Relaxed structures: Pm-3m PrMg(100) on Fm-3m SrO(100)

8 cells of PrMg(100) on 9 of SrO(100), with [01-1] along [011]; the film is strained by −1.2% and −1.2% in the plane and +2.0% along its normal. The learned potential PET-MAD placed the film on the substrate, for up to three pairs of terminations. DFT then relaxed up to 6 Å on each side of the interface, with the rest of the substrate held and the rest of the film rigid, and the same atoms of each slab alone.

The interface (24 Mg, 63 O, 24 Pr and 63 Sr atoms), relaxed in r2SCAN+rVV10:
174
Lattice="10.9224 0 0 0 10.9224 0 0 0 43.2" pbc="T T F"
Sr 0 0 7.576
Sr 3.64 0 7.576
Sr 7.281 0 7.576
O 1.819 1.816 7.646
O 5.46 1.816 7.646
O 9.101 1.816 7.646
Sr 0 3.641 7.576
Sr 3.64 3.641 7.576
Sr 7.281 3.641 7.576
O 1.819 5.457 7.646
O 5.46 5.457 7.646
O 9.101 5.457 7.646
Sr 0 7.282 7.576
Sr 3.64 7.282 7.576
Sr 7.281 7.282 7.576
O 1.819 9.098 7.646
O 5.46 9.098 7.646
O 9.101 9.098 7.646
O 3.639 0.001 10.127
O 7.28 0.001 10.127
O 10.921 0.001 10.127
Sr 1.821 1.822 10.126
Sr 5.462 1.822 10.126
Sr 9.102 1.822 10.126
O 3.639 3.642 10.127
O 7.28 3.642 10.127
O 10.921 3.642 10.127
Sr 1.821 5.463 10.126
Sr 5.462 5.463 10.126
Sr 9.102 5.463 10.126
O 3.639 7.283 10.127
O 7.28 7.283 10.127
O 10.921 7.283 10.127
Sr 1.821 9.104 10.126
Sr 5.462 9.104 10.126
Sr 9.102 9.104 10.126
Sr 0 0 12.707
Sr 3.641 0 12.707
Sr 7.282 0 12.707
O 1.82 1.82 12.707
O 5.461 1.82 12.707
O 9.102 1.82 12.707
Sr 0 3.641 12.707
Sr 3.641 3.641 12.707
Sr 7.282 3.641 12.707
O 1.82 5.461 12.707
O 5.461 5.461 12.707
O 9.102 5.461 12.707
Sr 0 7.282 12.707
Sr 3.641 7.282 12.707
Sr 7.282 7.282 12.707
O 1.82 9.102 12.707
O 5.461 9.102 12.707
O 9.102 9.102 12.707
O 0 0 15.282
O 3.641 0 15.282
O 7.282 0 15.282
Sr 1.82 1.82 15.282
Sr 5.461 1.82 15.282
Sr 9.102 1.82 15.282
O 0 3.641 15.282
O 3.641 3.641 15.282
O 7.282 3.641 15.282
Sr 1.82 5.461 15.282
Sr 5.461 5.461 15.282
Sr 9.102 5.461 15.282
O 0 7.282 15.282
O 3.641 7.282 15.282
O 7.282 7.282 15.282
Sr 1.82 9.102 15.282
Sr 5.461 9.102 15.282
Sr 9.102 9.102 15.282
Sr 0 0 17.856
Sr 3.641 0 17.856
Sr 7.282 0 17.856
O 1.82 1.82 17.856
O 5.461 1.82 17.856
O 9.102 1.82 17.856
Sr 0 3.641 17.856
Sr 3.641 3.641 17.856
Sr 7.282 3.641 17.856
O 1.82 5.461 17.856
O 5.461 5.461 17.856
O 9.102 5.461 17.856
Sr 0 7.282 17.856
Sr 3.641 7.282 17.856
Sr 7.282 7.282 17.856
O 1.82 9.102 17.856
O 5.461 9.102 17.856
O 9.102 9.102 17.856
O 7.312 0.013 20.449
Sr 1.82 1.821 20.36
Sr 5.462 1.809 20.444
Sr 9.1 1.834 20.444
O 7.249 3.63 20.449
O 10.917 3.647 20.422
Sr 1.808 5.464 20.444
Sr 5.464 5.466 20.431
Sr 9.099 5.465 20.389
O 0.012 7.314 20.449
O 3.628 7.251 20.45
O 7.281 7.283 20.443
Sr 1.832 9.101 20.444
Sr 5.463 9.101 20.39
Sr 9.098 9.099 20.431
O 3.645 10.919 20.422
O 3.667 3.669 20.462
O 10.895 10.896 20.462
O 1.819 1.822 22.713
O 9.075 5.488 22.783
O 5.485 9.079 22.784
Sr 3.629 0.012 23.017
Sr 0.076 0.078 22.989
Sr 0.009 3.632 23.016
Sr 3.564 3.566 22.989
Sr 7.315 3.735 22.987
Sr 10.829 7.249 22.988
Sr 3.732 7.319 22.988
Sr 7.245 10.833 22.986
O 5.483 1.748 23.057
O 9.078 1.897 23.056
O 1.745 5.486 23.057
O 5.452 5.455 23.137
Sr 7.281 7.283 23.061
O 1.893 9.081 23.058
O 9.108 9.113 23.135
Mg 5.578 1.657 25.108
Mg 8.982 1.988 25.107
Mg 1.654 5.581 25.108
Mg 1.982 8.985 25.111
Mg 5.357 5.362 25.219
Mg 9.2 9.209 25.216
Mg 0.569 0.575 26.219
Mg 3.066 3.072 26.217
Pr 8.681 5.883 27.191
Pr 5.885 8.686 27.181
Pr 3.374 0.269 27.679
Pr 8.472 0.434 27.748
Pr 6.081 3.214 27.75
Pr 0.26 3.383 27.676
Pr 3.21 6.085 27.75
Pr 0.41 8.483 27.747
Mg 0.497 0.506 29.469
Mg 3.134 3.143 29.47
Mg 6.029 6.037 29.504
Mg 8.523 8.536 29.508
Mg 5.889 0.38 29.666
Mg 8.666 3.268 29.666
Mg 0.375 5.898 29.666
Mg 3.256 8.674 29.662
Pr 3.181 0.459 31.542
Pr 8.642 0.459 31.542
Pr 0.45 3.19 31.542
Pr 5.912 3.19 31.542
Pr 3.181 5.92 31.542
Pr 8.642 5.92 31.542
Pr 0.45 8.651 31.542
Pr 5.912 8.651 31.542
Mg 0.452 0.458 33.587
Mg 5.914 0.458 33.587
Mg 3.183 3.189 33.587
Mg 8.644 3.189 33.587
Mg 0.452 5.92 33.587
Mg 5.914 5.92 33.587
Mg 3.183 8.65 33.587
Mg 8.644 8.65 33.587
Pr 3.183 0.455 35.506
Pr 8.644 0.455 35.506
Pr 0.452 3.185 35.506
Pr 5.913 3.185 35.506
Pr 3.183 5.916 35.506
Pr 8.644 5.916 35.506
Pr 0.452 8.647 35.506
Pr 5.913 8.647 35.506

The strained slab of Pm-3m PrMg(100) alone (24 Mg and 24 Pr atoms), relaxed in r2SCAN+rVV10:
48
Lattice="10.9224 0 0 0 10.9224 0 0 0 24" pbc="T T F"
Mg 0.437 0.481 7.083
Mg 5.898 0.481 7.083
Mg 3.167 3.212 7.083
Mg 8.629 3.212 7.083
Mg 0.437 5.943 7.083
Mg 5.898 5.943 7.083
Mg 3.167 8.673 7.083
Mg 8.629 8.673 7.083
Pr 3.167 0.482 9.15
Pr 8.629 0.482 9.15
Pr 0.437 3.212 9.15
Pr 5.898 3.212 9.15
Pr 3.167 5.943 9.15
Pr 8.629 5.943 9.15
Pr 0.437 8.674 9.15
Pr 5.898 8.674 9.15
Mg 0.437 0.482 11.133
Mg 5.898 0.482 11.133
Mg 3.167 3.212 11.133
Mg 8.628 3.212 11.133
Mg 0.437 5.943 11.133
Mg 5.898 5.943 11.133
Mg 3.167 8.674 11.133
Mg 8.628 8.674 11.133
Pr 3.167 0.482 13.106
Pr 8.628 0.482 13.106
Pr 0.436 3.212 13.106
Pr 5.897 3.212 13.106
Pr 3.167 5.943 13.106
Pr 8.628 5.943 13.106
Pr 0.436 8.674 13.106
Pr 5.897 8.674 13.106
Mg 0.438 0.481 15.15
Mg 5.9 0.481 15.15
Mg 3.169 3.212 15.15
Mg 8.63 3.212 15.15
Mg 0.438 5.942 15.15
Mg 5.9 5.942 15.15
Mg 3.169 8.673 15.15
Mg 8.63 8.673 15.15
Pr 3.168 0.477 17.07
Pr 8.63 0.477 17.07
Pr 0.438 3.208 17.07
Pr 5.899 3.208 17.07
Pr 3.168 5.939 17.07
Pr 8.63 5.939 17.07
Pr 0.438 8.669 17.07
Pr 5.899 8.669 17.07

The interface (24 Mg, 63 O, 24 Pr and 63 Sr atoms), relaxed in r2SCAN+rVV10:
174
Lattice="10.9224 0 0 0 10.9224 0 0 0 43.2" pbc="T T F"
Sr 0 0 7.258
Sr 3.64 0 7.258
Sr 7.281 0 7.258
O 1.819 1.816 7.329
O 5.46 1.816 7.329
O 9.101 1.816 7.329
Sr 0 3.641 7.258
Sr 3.64 3.641 7.258
Sr 7.281 3.641 7.258
O 1.819 5.457 7.329
O 5.46 5.457 7.329
O 9.101 5.457 7.329
Sr 0 7.282 7.258
Sr 3.64 7.282 7.258
Sr 7.281 7.282 7.258
O 1.819 9.098 7.329
O 5.46 9.098 7.329
O 9.101 9.098 7.329
O 3.639 0.001 9.809
O 7.28 0.001 9.809
O 10.921 0.001 9.809
Sr 1.821 1.822 9.808
Sr 5.462 1.822 9.808
Sr 9.102 1.822 9.808
O 3.639 3.642 9.809
O 7.28 3.642 9.809
O 10.921 3.642 9.809
Sr 1.821 5.463 9.808
Sr 5.462 5.463 9.808
Sr 9.102 5.463 9.808
O 3.639 7.283 9.809
O 7.28 7.283 9.809
O 10.921 7.283 9.809
Sr 1.821 9.104 9.808
Sr 5.462 9.104 9.808
Sr 9.102 9.104 9.808
Sr 0 0 12.39
Sr 3.641 0 12.39
Sr 7.282 0 12.39
O 1.82 1.82 12.39
O 5.461 1.82 12.39
O 9.102 1.82 12.39
Sr 0 3.641 12.39
Sr 3.641 3.641 12.39
Sr 7.282 3.641 12.39
O 1.82 5.461 12.39
O 5.461 5.461 12.39
O 9.102 5.461 12.39
Sr 0 7.282 12.39
Sr 3.641 7.282 12.39
Sr 7.282 7.282 12.39
O 1.82 9.102 12.39
O 5.461 9.102 12.39
O 9.102 9.102 12.39
O 0 0 14.964
O 3.641 0 14.964
O 7.282 0 14.964
Sr 1.82 1.82 14.964
Sr 5.461 1.82 14.964
Sr 9.102 1.82 14.964
O 0 3.641 14.964
O 3.641 3.641 14.964
O 7.282 3.641 14.964
Sr 1.82 5.461 14.964
Sr 5.461 5.461 14.964
Sr 9.102 5.461 14.964
O 0 7.282 14.964
O 3.641 7.282 14.964
O 7.282 7.282 14.964
Sr 1.82 9.102 14.964
Sr 5.461 9.102 14.964
Sr 9.102 9.102 14.964
Sr 0 0 17.538
Sr 3.641 0 17.538
Sr 7.282 0 17.538
O 1.82 1.82 17.538
O 5.461 1.82 17.538
O 9.102 1.82 17.538
Sr 0 3.641 17.538
Sr 3.641 3.641 17.538
Sr 7.282 3.641 17.538
O 1.82 5.461 17.538
O 5.461 5.461 17.538
O 9.102 5.461 17.538
Sr 0 7.282 17.538
Sr 3.641 7.282 17.538
Sr 7.282 7.282 17.538
O 1.82 9.102 17.538
O 5.461 9.102 17.538
O 9.102 9.102 17.538
Sr 1.825 1.817 20.112
Sr 5.455 1.814 20.138
Sr 9.103 1.828 20.052
O 3.648 3.598 20.12
O 7.268 3.698 20.127
O 10.912 3.651 20.108
Sr 1.814 5.459 20.053
Sr 5.441 5.461 20.131
Sr 9.103 5.46 20.066
O 3.65 7.305 20.1
O 10.868 7.298 20.13
Sr 1.827 9.108 20.139
Sr 5.455 9.109 20.13
Sr 9.102 9.123 20.132
O 0.045 10.913 20.121
O 7.26 10.912 20.099
O 3.621 0.016 20.189
O 7.313 7.252 20.158
O 9.107 1.831 22.405
O 1.809 5.46 22.407
Sr 7.277 0.056 22.632
Sr 3.591 7.282 22.632
O 5.529 9.034 22.641
Sr 0.018 0.081 22.651
Sr 3.567 3.621 22.654
Sr 7.335 3.62 22.663
Sr 10.899 3.664 22.687
Sr 0.017 7.223 22.663
Sr 7.278 7.285 22.692
O 5.546 1.875 22.771
O 5.343 5.439 22.789
O 1.767 9.014 22.809
O 9.126 9.224 22.793
O 1.757 1.885 22.925
Sr 3.703 10.873 22.897
O 9.11 5.455 23.006
Pr 4.828 5.401 25.275
Pr 9.156 9.745 25.272
Pr 9.074 5.49 25.45
Pr 1.565 8.556 25.433
Pr 1.564 2.074 25.457
Pr 6.034 2.09 25.469
Pr 5.981 8.582 25.524
Pr 3.837 10.746 26.642
Mg 9.297 2.299 27.25
Mg 1.344 5.273 27.247
Mg 3.857 2.932 27.675
Mg 3.823 7.668 27.734
Mg 0.718 10.703 27.674
Mg 6.902 10.734 27.744
Mg 6.668 5.241 27.787
Mg 9.326 7.902 27.786
Pr 1.123 2.522 29.587
Pr 6.602 2.508 29.633
Pr 1.136 7.963 29.633
Pr 6.585 7.979 29.628
Pr 9.425 5.141 29.706
Pr 3.844 10.722 29.737
Pr 3.829 5.249 29.845
Pr 9.322 10.738 29.845
Mg 3.868 2.507 31.638
Mg 9.329 2.507 31.638
Mg 1.138 5.237 31.638
Mg 6.599 5.237 31.638
Mg 3.868 7.968 31.638
Mg 9.329 7.968 31.638
Mg 1.138 10.699 31.638
Mg 6.599 10.699 31.638
Pr 1.139 2.505 33.695
Pr 6.6 2.505 33.695
Pr 3.869 5.235 33.695
Pr 9.33 5.235 33.695
Pr 1.139 7.966 33.695
Pr 6.6 7.966 33.695
Pr 3.869 10.697 33.695
Pr 9.33 10.697 33.695
Mg 3.872 2.503 35.77
Mg 9.334 2.503 35.77
Mg 1.142 5.233 35.77
Mg 6.603 5.233 35.77
Mg 3.872 7.964 35.77
Mg 9.334 7.964 35.77
Mg 1.142 10.694 35.77
Mg 6.603 10.694 35.77

The strained slab of Pm-3m PrMg(100) alone (24 Mg and 24 Pr atoms), relaxed in r2SCAN+rVV10:
48
Lattice="10.9224 0 0 0 10.9224 0 0 0 24" pbc="T T F"
Pr 1.089 2.567 7.167
Pr 6.551 2.567 7.167
Pr 3.82 5.298 7.167
Pr 9.281 5.298 7.167
Pr 1.089 8.028 7.167
Pr 6.551 8.028 7.167
Pr 3.82 10.759 7.167
Pr 9.281 10.759 7.167
Mg 3.82 2.567 9.039
Mg 9.281 2.567 9.039
Mg 1.089 5.298 9.039
Mg 6.551 5.298 9.039
Mg 3.82 8.028 9.039
Mg 9.281 8.028 9.039
Mg 1.089 10.759 9.039
Mg 6.551 10.759 9.039
Pr 1.089 2.567 10.969
Pr 6.551 2.567 10.969
Pr 3.82 5.298 10.969
Pr 9.281 5.298 10.969
Pr 1.089 8.028 10.969
Pr 6.551 8.028 10.969
Pr 3.82 10.759 10.969
Pr 9.281 10.759 10.969
Mg 3.82 2.567 12.935
Mg 9.281 2.567 12.935
Mg 1.089 5.298 12.935
Mg 6.551 5.298 12.935
Mg 3.82 8.028 12.935
Mg 9.281 8.028 12.935
Mg 1.089 10.759 12.935
Mg 6.551 10.759 12.935
Pr 1.09 2.565 14.993
Pr 6.551 2.565 14.993
Pr 3.821 5.296 14.993
Pr 9.282 5.296 14.993
Pr 1.09 8.026 14.993
Pr 6.551 8.026 14.993
Pr 3.821 10.757 14.993
Pr 9.282 10.757 14.993
Mg 3.824 2.563 17.068
Mg 9.285 2.563 17.068
Mg 1.093 5.294 17.068
Mg 6.555 5.294 17.068
Mg 3.824 8.024 17.068
Mg 9.285 8.024 17.068
Mg 1.093 10.755 17.068
Mg 6.555 10.755 17.068
